Relaxed structures from a DFT study of a Mo vacancy near the interface of h-BN on monolayer MoS2

They can include metastable forms and reference structures, such as a clean host or a free molecule. Learned potentials proposed many of the starting structures, and made any amorphous part.

A periodic cell (B126Mo25N126S52, charge +1, net moment 1 μB), relaxed in r2SCAN+rVV10:
329
Lattice="11.4384 0 0 0 19.8119 0 0 0 16.3476" pbc="T T T"
S 9.65 0.734 1.515
S 6.57 1.508 1.519
S 3.502 2.273 1.518
S 0.421 2.991 1.52
S 8.761 3.748 1.514
S 5.708 4.565 1.523
S 2.608 5.316 1.529
S 10.954 5.949 1.504
S 7.934 6.865 1.511
S 4.827 7.615 1.514
S 9.976 9.258 1.499
S 6.941 9.943 1.536
S 3.911 10.684 1.519
S 0.817 11.436 1.533
S 9.164 12.24 1.527
S 6.1 12.981 1.521
S 3.031 13.728 1.532
S 11.392 14.49 1.522
S 8.309 15.257 1.523
S 5.234 16.009 1.522
S 2.16 16.762 1.522
S 10.523 17.522 1.52
S 7.443 18.286 1.519
S 4.365 19.044 1.52
S 1.293 19.791 1.518
S 1.339 8.261 2.138
Mo 9.251 5.522 3.041
Mo 8.322 8.698 3.047
Mo 7.89 0.243 3.078
Mo 4.812 1.004 3.078
Mo 1.749 1.743 3.078
Mo 10.093 2.495 3.074
Mo 7.008 3.279 3.078
Mo 3.94 4.047 3.08
Mo 0.839 4.751 3.096
Mo 6.168 6.349 3.073
Mo 3.172 7.024 3.103
Mo 5.191 9.396 3.094
Mo 2.204 10.29 3.106
Mo 10.457 10.968 3.098
Mo 7.407 11.723 3.083
Mo 4.357 12.463 3.091
Mo 1.263 13.222 3.086
Mo 9.628 14.005 3.084
Mo 6.55 14.747 3.084
Mo 3.479 15.502 3.083
Mo 0.4 16.259 3.081
Mo 8.76 17.026 3.08
Mo 5.683 17.781 3.08
Mo 2.608 18.532 3.079
Mo 10.97 19.291 3.079
S 1.462 8.295 4.219
S 9.65 0.738 4.64
S 6.571 1.51 4.637
S 3.504 2.269 4.639
S 0.418 2.973 4.64
S 8.772 3.774 4.624
S 5.715 4.568 4.631
S 10.974 5.978 4.622
S 7.961 6.868 4.592
S 10.017 9.229 4.623
S 6.973 9.925 4.622
S 9.158 12.25 4.645
S 3.031 13.735 4.641
S 11.392 14.496 4.644
S 8.31 15.262 4.643
S 5.234 16.013 4.643
S 2.159 16.765 4.64
S 10.523 17.525 4.639
S 7.443 18.289 4.64
S 4.365 19.046 4.638
S 1.293 19.791 4.639
S 2.624 5.299 4.658
S 4.857 7.603 4.67
S 3.929 10.693 4.68
S 0.822 11.456 4.661
S 6.106 12.982 4.651
B 0.146 1.247 7.931
N 1.509 1.719 7.924
N 10.495 2.191 7.932
B 1.781 3.135 7.945
B 10.768 3.607 7.95
B 5.866 4.549 7.947
N 7.228 5.022 7.941
N 6.411 7.38 7.944
B 6.684 8.795 7.942
N 8.045 9.267 7.949
N 5.593 9.739 7.932
B 8.317 10.682 7.946
B 5.866 11.155 7.934
N 7.228 11.626 7.927
N 4.776 12.098 7.943
N 11.312 19.644 7.941
B 5.049 0.303 8.013
N 8.86 0.304 7.993
B 2.598 0.775 7.952
N 6.41 0.775 8.015
N 3.96 1.247 7.97
B 9.133 1.718 7.961
B 6.683 2.189 7.975
B 4.232 2.662 7.958
N 8.044 2.662 7.955
N 5.593 3.134 7.953
N 3.143 3.607 7.951
N 0.692 4.079 7.957
B 8.318 4.077 7.951
N 9.679 4.55 7.961
B 3.414 5.022 7.97
B 0.963 5.494 7.99
N 4.776 5.494 7.953
N 2.325 5.966 7.992
B 9.952 5.965 7.985
B 7.501 6.436 7.954
N 11.313 6.437 8.008
B 5.049 6.908 7.959
N 8.863 6.908 7.976
B 2.598 7.379 7.98
B 0.144 7.851 7.995
N 3.959 7.852 7.97
N 1.508 8.324 7.955
B 9.134 8.323 7.98
N 10.496 8.795 8.003
B 4.231 9.267 7.962
B 1.78 9.74 7.979
N 3.141 10.211 7.97
B 10.767 10.209 7.989
N 0.69 10.681 7.992
N 9.679 11.153 7.962
B 3.414 11.627 7.962
B 0.963 12.098 7.975
N 2.325 12.569 7.961
B 9.95 12.569 7.963
B 7.5 13.042 7.958
N 11.312 13.041 7.961
B 5.049 13.515 7.97
N 8.861 13.514 7.963
B 2.598 13.985 7.965
N 6.411 13.986 7.981
B 0.146 14.457 7.962
N 3.96 14.457 7.979
N 1.509 14.928 7.957
B 9.133 14.93 7.991
B 6.683 15.401 8.026
N 10.495 15.4 7.973
B 4.233 15.872 8.012
N 8.044 15.872 8.03
B 1.782 16.344 7.97
N 5.594 16.343 8.048
N 3.144 16.814 7.997
B 10.767 16.816 7.979
N 0.691 17.286 7.958
B 8.316 17.287 8.039
N 9.678 17.759 8.005
B 3.416 18.23 8.002
B 0.964 18.701 7.953
N 4.777 18.701 8.038
N 2.326 19.172 7.96
B 9.95 19.173 7.982
B 7.499 19.644 8.03
B 5.866 17.758 8.058
N 7.227 18.23 8.063
B 8.043 2.663 11.25
N 10.766 3.607 11.249
B 0.69 4.078 11.25
N 8.315 4.078 11.248
B 9.677 4.55 11.248
N 5.864 4.55 11.25
B 7.226 5.022 11.249
N 0.962 5.493 11.249
N 9.949 5.965 11.248
N 7.498 6.437 11.249
B 11.311 6.436 11.249
B 8.86 6.908 11.249
N 5.047 0.305 11.252
B 8.86 0.304 11.252
N 2.596 0.776 11.252
B 6.409 0.776 11.252
N 0.145 1.248 11.251
B 3.958 1.248 11.252
B 1.507 1.719 11.251
N 9.132 1.72 11.25
N 6.681 2.192 11.25
B 10.494 2.191 11.25
N 4.23 2.663 11.251
N 1.779 3.135 11.25
B 5.592 3.135 11.25
B 3.141 3.606 11.251
N 3.413 5.022 11.251
B 4.775 5.493 11.251
B 2.324 5.965 11.251
N 5.047 6.908 11.252
N 2.596 7.38 11.252
B 6.409 7.38 11.251
N 0.145 7.852 11.251
B 3.958 7.852 11.254
B 1.507 8.323 11.253
N 9.132 8.324 11.25
N 6.681 8.795 11.253
B 10.494 8.795 11.252
N 4.23 9.267 11.256
B 8.043 9.267 11.253
N 1.779 9.739 11.255
B 5.592 9.739 11.255
B 3.141 10.211 11.257
N 10.767 10.211 11.254
B 0.69 10.682 11.256
N 8.315 10.682 11.255
N 5.864 11.154 11.257
B 9.677 11.154 11.255
N 3.413 11.626 11.259
B 7.226 11.626 11.257
N 0.962 12.097 11.258
B 4.775 12.098 11.259
B 2.324 12.569 11.259
N 9.95 12.569 11.257
N 7.498 13.04 11.258
B 11.311 13.041 11.258
N 5.047 13.512 11.259
B 8.86 13.513 11.258
N 2.596 13.984 11.259
B 6.409 13.984 11.258
N 0.145 14.456 11.258
B 3.958 14.456 11.259
B 1.507 14.928 11.258
N 9.133 14.927 11.258
N 6.681 15.399 11.258
B 10.494 15.399 11.257
N 4.23 15.871 11.257
B 8.043 15.871 11.257
N 1.779 16.343 11.257
B 5.592 16.343 11.257
B 3.141 16.814 11.256
N 10.766 16.814 11.256
B 0.69 17.286 11.256
N 8.315 17.286 11.256
N 5.864 17.758 11.255
B 9.677 17.758 11.255
N 3.413 18.229 11.255
B 7.226 18.23 11.254
N 0.962 18.701 11.254
B 4.775 18.701 11.254
B 2.324 19.173 11.254
N 9.949 19.173 11.253
N 7.498 19.645 11.253
B 11.311 19.645 11.253
N 7.223 18.231 14.446
B 5.045 0.304 14.492
N 8.856 0.305 14.511
N 6.406 0.776 14.488
N 3.956 1.248 14.534
B 9.129 1.72 14.539
B 6.678 2.191 14.524
B 4.227 2.663 14.544
N 8.04 2.663 14.541
N 5.589 3.135 14.547
B 10.764 3.608 14.548
N 0.687 4.08 14.541
B 8.313 4.079 14.543
N 9.675 4.551 14.533
B 3.41 5.023 14.536
B 0.958 5.495 14.509
N 2.321 5.967 14.514
B 9.947 5.966 14.507
B 7.497 6.438 14.541
N 11.309 6.438 14.485
B 5.045 6.909 14.546
N 8.858 6.909 14.515
B 2.593 7.38 14.528
B 0.14 7.852 14.502
N 3.954 7.853 14.539
N 1.503 8.325 14.548
B 9.13 8.324 14.517
N 10.492 8.796 14.494
B 1.775 9.741 14.534
N 3.137 10.212 14.548
B 10.763 10.21 14.518
N 0.686 10.683 14.523
N 9.674 11.155 14.546
B 0.958 12.098 14.544
N 6.407 13.987 14.537
N 3.956 14.458 14.54
B 9.129 14.93 14.525
B 6.679 15.402 14.49
N 10.491 15.401 14.543
B 4.229 15.873 14.503
N 8.04 15.873 14.485
B 1.777 16.345 14.544
N 5.59 16.344 14.466
N 3.139 16.816 14.515
B 10.763 16.817 14.534
B 8.312 17.288 14.472
B 5.862 17.759 14.451
N 9.673 17.759 14.505
B 3.412 18.23 14.507
N 4.773 18.702 14.469
N 2.322 19.173 14.547
B 9.946 19.174 14.525
B 7.495 19.645 14.474
B 2.594 0.777 14.553
B 0.142 1.249 14.572
N 1.504 1.72 14.58
N 10.491 2.192 14.569
B 1.776 3.136 14.558
N 3.138 3.608 14.553
B 5.862 4.55 14.552
N 7.223 5.023 14.554
N 4.772 5.495 14.551
N 6.406 7.381 14.558
B 6.679 8.796 14.563
B 4.227 9.268 14.552
N 8.041 9.267 14.555
N 5.588 9.74 14.581
B 8.313 10.683 14.564
B 5.862 11.156 14.582
B 3.41 11.628 14.559
N 7.223 11.627 14.588
N 4.772 12.099 14.578
N 2.32 12.57 14.561
B 9.946 12.57 14.552
B 7.496 13.043 14.559
N 11.308 13.042 14.556
B 5.045 13.515 14.55
N 8.857 13.515 14.553
B 2.594 13.986 14.554
B 0.142 14.458 14.555
N 1.504 14.929 14.56
N 0.687 17.287 14.553
B 0.96 18.702 14.555
N 11.308 19.645 14.565

A periodic cell (B126Mo25N126S52, charge +1, net moment 1 μB), relaxed in r2SCAN+rVV10:
329
Lattice="11.4384 0 0 0 19.8119 0 0 0 16.3476" pbc="T T T"
S 1.474 0.108 1.525
S 9.838 0.888 1.543
S 6.751 1.634 1.529
S 3.677 2.39 1.531
S 0.598 3.144 1.518
S 8.952 3.912 1.522
S 5.88 4.679 1.531
S 2.807 5.453 1.525
S 8.09 6.992 1.533
S 5.034 7.737 1.517
S 2.047 8.527 1.497
S 10.18 9.362 1.508
S 7.176 10.056 1.517
S 4.147 10.819 1.506
S 1.018 11.527 1.502
S 9.351 12.37 1.51
S 6.3 13.103 1.513
S 3.218 13.842 1.512
S 0.147 14.603 1.514
S 8.504 15.384 1.521
S 5.423 16.132 1.522
S 2.345 16.885 1.521
S 10.711 17.651 1.525
S 7.633 18.416 1.527
S 4.55 19.166 1.525
S 11.256 6.603 2.13
Mo 2.4 10.259 3.037
Mo 10.642 11.061 3.037
Mo 8.07 0.374 3.089
Mo 4.992 1.125 3.087
Mo 1.915 1.875 3.09
Mo 10.284 2.678 3.097
Mo 7.192 3.404 3.092
Mo 4.125 4.174 3.085
Mo 1.12 4.827 3.1
Mo 9.281 5.642 3.104
Mo 6.331 6.467 3.087
Mo 3.291 7.25 3.084
Mo 8.481 8.812 3.101
Mo 5.433 9.532 3.072
Mo 7.608 11.837 3.074
Mo 4.549 12.591 3.073
Mo 1.46 13.316 3.062
Mo 9.823 14.118 3.077
Mo 6.745 14.869 3.079
Mo 3.662 15.615 3.077
Mo 0.59 16.374 3.079
Mo 8.951 17.149 3.084
Mo 5.87 17.902 3.084
Mo 2.791 18.655 3.083
Mo 11.159 19.419 3.087
S 11.232 6.484 4.215
S 1.477 0.101 4.648
S 9.837 0.879 4.639
S 6.747 1.63 4.649
S 3.679 2.39 4.643
S 5.876 4.68 4.644
S 5.032 7.749 4.643
S 1.996 8.52 4.607
S 10.194 9.332 4.622
S 7.152 10.071 4.642
S 4.117 10.81 4.621
S 1.013 11.505 4.583
S 9.371 12.344 4.625
S 6.298 13.098 4.638
S 3.209 13.834 4.629
S 0.154 14.59 4.631
S 8.505 15.376 4.639
S 5.419 16.125 4.638
S 2.345 16.878 4.638
S 10.714 17.642 4.641
S 7.631 18.41 4.644
S 4.549 19.163 4.644
S 0.605 3.132 4.678
S 8.941 3.901 4.678
S 2.818 5.449 4.654
S 8.072 6.987 4.662
B 0.086 1.207 7.942
N 1.448 1.679 7.946
N 10.435 2.151 7.946
B 6.623 8.755 7.94
B 4.17 9.227 7.94
N 7.985 9.226 7.95
N 5.533 9.698 7.915
N 3.081 10.17 7.943
B 8.257 10.642 7.943
B 5.806 11.115 7.924
B 3.354 11.586 7.937
N 7.168 11.586 7.927
B 0.903 12.057 7.945
N 4.716 12.058 7.931
N 2.265 12.529 7.937
B 9.89 12.529 7.946
N 11.252 13.001 7.935
B 0.087 14.416 7.946
N 11.252 19.604 7.934
B 4.988 0.262 8.014
N 8.8 0.264 7.97
B 2.538 0.734 7.968
N 6.349 0.735 8.003
N 3.899 1.206 7.98
B 9.073 1.678 7.961
B 6.622 2.149 7.976
B 4.171 2.621 7.969
N 7.984 2.622 7.965
B 1.721 3.094 7.968
N 5.533 3.094 7.961
N 3.082 3.567 7.966
B 10.708 3.566 7.973
N 0.631 4.038 7.978
B 8.256 4.037 7.975
B 5.805 4.509 7.962
N 9.619 4.51 7.982
B 3.354 4.982 7.98
N 7.168 4.981 7.965
B 0.905 5.453 7.984
N 4.716 5.453 7.963
N 2.264 5.926 7.996
B 9.889 5.925 7.985
B 7.44 6.397 7.975
N 11.252 6.397 7.958
B 4.988 6.869 7.96
N 8.802 6.868 7.993
B 2.536 7.341 7.989
N 6.35 7.34 7.952
B 0.086 7.814 7.992
N 3.898 7.812 7.961
N 1.447 8.284 7.999
B 9.074 8.284 7.985
N 10.435 8.755 7.999
B 1.719 9.699 7.973
B 10.708 10.17 7.975
N 0.63 10.641 7.966
N 9.618 11.114 7.952
B 7.439 13.002 7.96
B 4.989 13.474 7.975
N 8.801 13.473 7.955
B 2.538 13.945 7.962
N 6.351 13.945 7.993
N 3.9 14.416 7.993
N 1.449 14.888 7.956
B 9.073 14.889 7.978
B 6.622 15.36 8.032
N 10.435 15.36 7.955
B 4.173 15.831 8.031
N 7.984 15.832 8.021
B 1.722 16.302 7.978
N 3.083 16.774 8.018
B 10.707 16.774 7.963
N 0.632 17.245 7.956
B 8.256 17.246 8.02
N 9.617 17.718 7.978
B 3.355 18.188 8.018
N 7.167 18.189 8.045
B 0.904 18.66 7.955
N 4.716 18.66 8.045
N 2.266 19.131 7.975
B 9.89 19.132 7.961
B 7.439 19.603 8.01
N 5.533 16.302 8.061
B 5.805 17.717 8.059
N 0.087 7.814 11.248
B 3.9 7.814 11.25
B 1.449 8.286 11.247
N 9.074 8.286 11.249
N 6.623 8.758 11.249
B 10.436 8.758 11.247
N 4.172 9.229 11.246
B 7.985 9.229 11.248
N 1.721 9.701 11.243
B 5.534 9.701 11.246
B 3.082 10.173 11.244
N 10.708 10.173 11.243
B 0.631 10.645 11.242
N 8.257 10.644 11.245
N 5.806 11.116 11.245
B 9.619 11.116 11.244
N 3.355 11.588 11.243
B 7.168 11.588 11.245
N 0.904 12.059 11.242
B 4.716 12.06 11.244
B 2.265 12.531 11.243
N 9.891 12.531 11.244
N 7.44 13.003 11.246
B 11.253 13.003 11.244
N 4.989 13.474 11.246
B 8.802 13.475 11.246
N 2.538 13.946 11.245
B 6.351 13.946 11.247
N 0.087 14.418 11.247
B 3.899 14.418 11.247
B 1.448 14.89 11.248
N 9.074 14.89 11.249
B 10.436 15.361 11.25
N 4.989 0.267 11.261
B 8.802 0.266 11.262
N 2.538 0.739 11.262
B 6.351 0.738 11.262
N 0.087 1.21 11.263
B 3.9 1.21 11.262
B 1.448 1.681 11.263
N 9.074 1.682 11.264
N 6.623 2.154 11.263
B 10.436 2.153 11.264
N 4.172 2.625 11.263
B 7.985 2.625 11.264
N 1.721 3.097 11.262
B 5.534 3.097 11.263
B 3.083 3.569 11.262
N 10.708 3.569 11.263
B 0.632 4.04 11.261
N 8.257 4.04 11.262
N 5.806 4.512 11.261
B 9.619 4.512 11.261
N 3.355 4.984 11.259
B 7.168 4.984 11.26
N 0.904 5.456 11.257
B 4.717 5.456 11.258
B 2.266 5.928 11.255
N 9.891 5.927 11.257
N 7.44 6.399 11.256
B 11.253 6.399 11.254
N 4.989 6.871 11.254
B 8.802 6.871 11.254
N 2.538 7.342 11.25
B 6.351 7.343 11.253
N 6.623 15.361 11.251
N 4.171 15.833 11.251
B 7.985 15.833 11.252
N 1.72 16.305 11.252
B 5.534 16.305 11.253
B 3.082 16.776 11.254
N 10.708 16.776 11.254
B 0.631 17.248 11.255
N 8.257 17.248 11.255
N 5.806 17.72 11.256
B 9.619 17.72 11.257
N 3.354 18.192 11.257
B 7.168 18.192 11.258
N 0.904 18.663 11.259
B 4.716 18.663 11.259
B 2.265 19.135 11.26
N 9.891 19.135 11.26
N 7.44 19.607 11.261
B 11.253 19.607 11.261
N 5.535 16.307 14.444
B 4.99 0.266 14.51
N 6.351 0.739 14.523
N 3.901 1.211 14.545
N 0.633 4.043 14.548
N 9.62 4.514 14.545
B 3.355 4.986 14.54
B 0.906 5.458 14.532
N 2.266 5.93 14.517
B 9.891 5.929 14.533
B 7.441 6.401 14.541
N 11.254 6.401 14.55
B 4.989 6.873 14.548
N 8.803 6.872 14.52
B 2.538 7.346 14.51
B 0.088 7.818 14.501
N 3.9 7.816 14.536
N 1.448 8.287 14.486
B 9.076 8.288 14.514
N 10.437 8.758 14.488
N 7.986 9.23 14.545
B 1.721 9.703 14.508
N 3.083 10.175 14.541
B 10.709 10.174 14.508
N 0.632 10.645 14.511
B 8.259 10.646 14.548
N 9.62 11.118 14.533
B 3.356 11.59 14.546
B 0.904 12.061 14.534
N 2.266 12.533 14.543
B 9.892 12.533 14.539
B 7.441 13.006 14.531
N 11.254 13.005 14.548
B 4.99 13.478 14.516
N 8.802 13.478 14.534
B 2.54 13.948 14.526
N 6.352 13.95 14.501
B 0.088 14.42 14.545
N 3.901 14.42 14.499
N 1.45 14.892 14.538
B 9.074 14.893 14.518
B 6.624 15.364 14.469
N 10.436 15.364 14.542
B 4.174 15.835 14.471
N 7.985 15.836 14.482
B 1.723 16.306 14.526
N 3.084 16.778 14.489
B 10.709 16.778 14.544
B 8.257 17.25 14.491
B 5.807 17.721 14.454
N 9.618 17.722 14.536
B 3.357 18.192 14.497
N 7.168 18.193 14.472
N 4.718 18.664 14.473
N 2.267 19.135 14.546
B 7.44 19.607 14.513
N 8.801 0.268 14.556
B 2.539 0.738 14.557
B 0.088 1.211 14.586
N 1.45 1.683 14.582
B 9.074 1.682 14.569
B 6.623 2.153 14.552
N 10.437 2.156 14.584
B 4.173 2.626 14.558
N 7.986 2.626 14.566
B 1.722 3.098 14.56
N 5.534 3.098 14.566
N 3.083 3.571 14.56
B 10.71 3.57 14.556
B 8.258 4.041 14.554
B 5.807 4.513 14.561
N 7.169 4.985 14.559
N 4.717 5.457 14.555
N 6.352 7.344 14.557
B 6.625 8.76 14.559
B 4.172 9.231 14.552
N 5.534 9.703 14.579
B 5.807 11.119 14.566
N 7.169 11.59 14.564
N 4.718 12.062 14.556
N 0.633 17.249 14.554
B 0.905 18.664 14.563
B 9.891 19.136 14.56
N 11.254 19.608 14.589

A periodic cell (B126Mo25N126S52, charge +2), relaxed in r2SCAN+rVV10:
329
Lattice="11.4384 0 0 0 19.8119 0 0 0 16.3476" pbc="T T T"
S 4.787 0.244 1.523
S 1.712 0.998 1.523
S 10.065 1.754 1.52
S 6.983 2.526 1.523
S 3.913 3.297 1.521
S 0.828 4.032 1.524
S 9.182 4.793 1.525
S 6.11 5.579 1.521
S 3.017 6.355 1.528
S 11.387 7.077 1.545
S 8.349 7.869 1.532
S 5.265 8.62 1.519
S 2.198 9.383 1.534
S 10.466 10.188 1.528
S 7.422 10.928 1.521
S 4.363 11.678 1.522
S 1.255 12.4 1.532
S 9.611 13.223 1.525
S 6.542 13.975 1.519
S 3.456 14.72 1.521
S 0.39 15.478 1.522
S 8.746 16.256 1.522
S 5.663 17.013 1.523
S 2.587 17.767 1.522
S 10.949 18.525 1.523
S 7.864 19.294 1.522
Mo 11.389 0.491 3.08
Mo 8.306 1.257 3.08
Mo 5.227 2.023 3.08
Mo 2.16 2.775 3.08
Mo 10.505 3.527 3.08
Mo 7.417 4.303 3.081
Mo 4.346 5.08 3.079
Mo 1.244 5.815 3.081
Mo 9.662 6.563 3.079
Mo 6.577 7.348 3.08
Mo 3.496 8.145 3.075
Mo 8.755 9.679 3.084
Mo 5.673 10.402 3.078
Mo 2.612 11.131 3.079
Mo 10.901 11.919 3.078
Mo 7.855 12.707 3.08
Mo 4.786 13.462 3.078
Mo 1.699 14.195 3.079
Mo 10.066 14.992 3.08
Mo 6.985 15.746 3.079
Mo 3.902 16.497 3.079
Mo 0.83 17.255 3.08
Mo 9.186 18.026 3.08
Mo 6.106 18.788 3.08
Mo 3.029 19.543 3.08
S 4.787 0.244 4.637
S 1.712 0.998 4.637
S 10.065 1.754 4.64
S 6.983 2.525 4.638
S 3.913 3.297 4.638
S 0.829 4.031 4.636
S 9.184 4.794 4.636
S 6.109 5.579 4.64
S 3.017 6.358 4.628
S 11.394 7.076 4.615
S 8.348 7.867 4.63
S 5.26 8.621 4.637
S 2.191 9.388 4.615
S 10.459 10.187 4.636
S 7.417 10.93 4.639
S 4.363 11.679 4.634
S 1.254 12.399 4.626
S 9.612 13.221 4.635
S 6.541 13.975 4.639
S 3.456 14.719 4.636
S 0.391 15.477 4.638
S 8.745 16.256 4.638
S 5.663 17.012 4.636
S 2.588 17.766 4.637
S 10.949 18.525 4.636
S 7.864 19.294 4.637
B 5.738 4.26 7.941
N 7.101 4.732 7.946
N 4.648 5.204 7.927
B 7.372 6.147 7.939
B 4.921 6.619 7.928
N 8.734 6.619 7.946
B 2.47 7.091 7.943
N 6.283 7.092 7.926
B 0.019 7.564 7.942
N 3.832 7.564 7.932
N 1.381 8.035 7.938
B 9.007 8.035 7.946
N 10.368 8.507 7.936
B 1.653 9.45 7.943
B 10.641 9.922 7.94
N 0.564 10.393 7.94
N 11.186 12.752 7.941
B 0.02 14.168 7.938
N 1.382 14.638 7.946
N 10.368 15.111 7.931
B 1.654 16.054 7.946
B 10.641 16.527 7.936
N 0.565 16.998 7.936
N 9.552 17.47 7.948
B 4.921 0.016 7.959
N 8.735 0.016 7.992
B 2.47 0.488 7.999
N 6.284 0.488 7.958
B 0.02 0.96 8.038
N 3.831 0.96 7.977
N 1.381 1.431 8.039
B 9.007 1.43 8.017
B 6.556 1.902 7.968
B 4.104 2.374 7.975
N 7.918 2.374 7.995
B 1.653 2.845 8.032
N 5.466 2.846 7.952
N 3.014 3.318 7.995
B 10.64 3.317 8.042
N 0.563 3.789 8.039
B 8.19 3.788 7.988
N 9.551 4.26 8.012
B 3.286 4.732 7.964
B 0.836 5.202 7.992
N 2.197 5.676 7.964
B 9.822 5.674 7.976
N 11.185 6.147 7.965
B 6.555 8.507 7.96
B 4.105 8.978 7.962
N 7.917 8.979 7.961
N 5.467 9.451 7.987
N 3.016 9.922 7.964
B 8.188 10.395 7.985
B 5.739 10.866 8.026
N 9.55 10.866 7.959
B 3.289 11.338 8
N 7.1 11.338 8.028
B 0.837 11.809 7.953
N 4.65 11.809 8.041
N 2.199 12.28 7.982
B 9.823 12.282 7.963
B 7.372 12.753 8.028
B 4.922 13.224 8.045
N 8.733 13.224 7.989
B 2.472 13.696 7.986
N 6.283 13.695 8.048
N 3.833 14.166 8.021
B 9.006 14.64 7.968
B 6.555 15.111 8.012
B 4.105 15.582 7.995
N 7.917 15.582 7.98
N 5.466 16.053 7.997
N 3.016 16.525 7.961
B 8.19 16.998 7.961
B 5.738 17.469 7.967
B 3.288 17.941 7.961
N 7.1 17.941 7.958
B 0.837 18.414 7.971
N 4.649 18.412 7.955
N 2.198 18.885 7.975
B 9.824 18.885 7.981
B 7.374 19.356 7.967
N 11.186 19.357 8.001
N 10.369 1.903 8.053
N 2.491 0.437 11.255
B 6.304 0.437 11.254
N 0.04 0.909 11.254
B 3.853 0.909 11.255
B 1.402 1.38 11.254
N 9.027 1.38 11.254
N 6.576 1.852 11.254
B 10.389 1.852 11.254
N 4.125 2.324 11.255
B 7.938 2.323 11.254
N 1.674 2.796 11.254
B 5.487 2.795 11.254
B 3.036 3.267 11.254
N 10.662 3.268 11.254
B 0.585 3.739 11.254
N 8.21 3.739 11.254
N 5.759 4.211 11.254
B 9.572 4.21 11.254
N 3.308 4.683 11.254
B 7.121 4.682 11.254
N 0.857 5.154 11.253
B 4.67 5.154 11.254
B 2.219 5.626 11.253
N 9.845 5.626 11.255
N 7.394 6.098 11.254
B 11.207 6.097 11.253
N 4.942 6.569 11.252
B 8.755 6.569 11.254
N 2.491 7.041 11.252
B 6.304 7.041 11.253
N 0.04 7.513 11.252
B 3.853 7.512 11.252
B 1.402 7.984 11.252
N 9.028 7.984 11.254
N 6.576 8.456 11.252
B 10.389 8.457 11.252
N 4.125 8.928 11.25
B 7.938 8.928 11.254
N 1.674 9.399 11.253
B 5.487 9.399 11.252
B 3.036 9.871 11.252
N 10.661 9.871 11.252
B 0.584 10.342 11.252
N 8.21 10.343 11.254
N 5.759 10.814 11.253
B 9.572 10.814 11.253
N 3.308 11.286 11.251
B 7.121 11.286 11.254
N 0.857 11.758 11.252
B 4.67 11.758 11.252
B 2.219 12.23 11.252
N 9.844 12.23 11.253
N 7.393 12.702 11.254
B 11.206 12.702 11.253
N 4.942 13.173 11.253
B 8.755 13.174 11.254
N 2.491 13.645 11.252
B 6.304 13.645 11.254
N 0.04 14.117 11.253
B 3.853 14.117 11.252
B 1.402 14.589 11.252
N 9.027 14.588 11.254
N 6.576 15.06 11.254
B 10.389 15.061 11.254
N 4.125 15.532 11.253
B 7.938 15.532 11.254
N 1.674 16.003 11.253
B 5.487 16.004 11.254
B 3.036 16.476 11.253
N 10.661 16.475 11.254
B 0.585 16.947 11.253
N 8.21 16.947 11.255
N 5.759 17.419 11.254
B 9.572 17.419 11.254
N 3.308 17.89 11.254
B 7.121 17.891 11.254
N 0.857 18.362 11.254
B 4.67 18.362 11.254
B 2.219 18.834 11.254
N 9.844 18.834 11.254
N 7.393 19.306 11.254
B 11.206 19.306 11.254
N 4.942 19.777 11.254
B 8.755 19.777 11.254
B 4.89 0.011 14.549
N 8.703 0.011 14.514
B 2.438 0.483 14.51
N 6.252 0.483 14.549
N 3.8 0.955 14.534
B 11.426 0.955 14.469
N 1.349 1.427 14.469
B 8.976 1.426 14.488
B 6.524 1.897 14.539
N 10.337 1.898 14.453
B 4.072 2.369 14.535
N 7.886 2.369 14.51
B 1.621 2.84 14.478
N 2.982 3.313 14.516
B 10.608 3.312 14.465
N 0.531 3.784 14.469
B 8.158 3.783 14.519
N 9.52 4.255 14.495
B 3.255 4.727 14.546
B 0.804 5.198 14.516
N 2.165 5.671 14.544
B 9.791 5.669 14.531
N 11.153 6.142 14.542
B 6.524 8.502 14.545
B 4.074 8.973 14.542
N 7.885 8.974 14.546
N 5.435 9.446 14.518
N 2.984 9.917 14.538
B 8.156 10.389 14.524
B 5.706 10.861 14.479
B 3.257 11.333 14.501
N 7.068 11.332 14.48
N 4.617 11.803 14.46
N 2.167 12.275 14.518
B 9.791 12.277 14.547
B 7.34 12.748 14.481
B 4.89 13.219 14.459
N 8.701 13.219 14.522
B 2.439 13.691 14.516
N 6.251 13.69 14.46
N 3.801 14.161 14.481
B 8.974 14.635 14.543
B 6.523 15.106 14.497
B 4.073 15.577 14.511
N 7.884 15.577 14.531
N 5.434 16.048 14.512
N 2.984 16.52 14.545
B 8.158 16.993 14.548
B 5.707 17.464 14.541
B 3.256 17.937 14.546
B 0.805 18.409 14.536
N 2.166 18.881 14.533
B 9.792 18.881 14.525
B 7.342 19.351 14.54
N 11.154 19.352 14.504
N 5.434 2.841 14.556
B 5.707 4.255 14.567
N 7.069 4.727 14.561
N 4.617 5.199 14.581
B 7.34 6.142 14.567
B 4.889 6.614 14.578
N 8.703 6.614 14.561
B 2.438 7.086 14.563
N 6.251 7.087 14.578
N 3.8 7.559 14.571
B 11.426 7.559 14.565
N 1.349 8.03 14.568
B 8.975 8.03 14.562
N 10.336 8.502 14.571
B 1.621 9.445 14.561
B 10.609 9.916 14.568
N 0.532 10.388 14.565
N 9.518 10.861 14.551
B 0.805 11.803 14.551
N 11.153 12.747 14.566
B 11.426 14.163 14.568
N 1.35 14.633 14.558
N 10.336 15.106 14.577
B 1.622 16.049 14.559
B 10.609 16.522 14.571
N 0.533 16.993 14.571
N 9.52 17.465 14.559
N 7.068 17.936 14.55
N 4.617 18.407 14.553
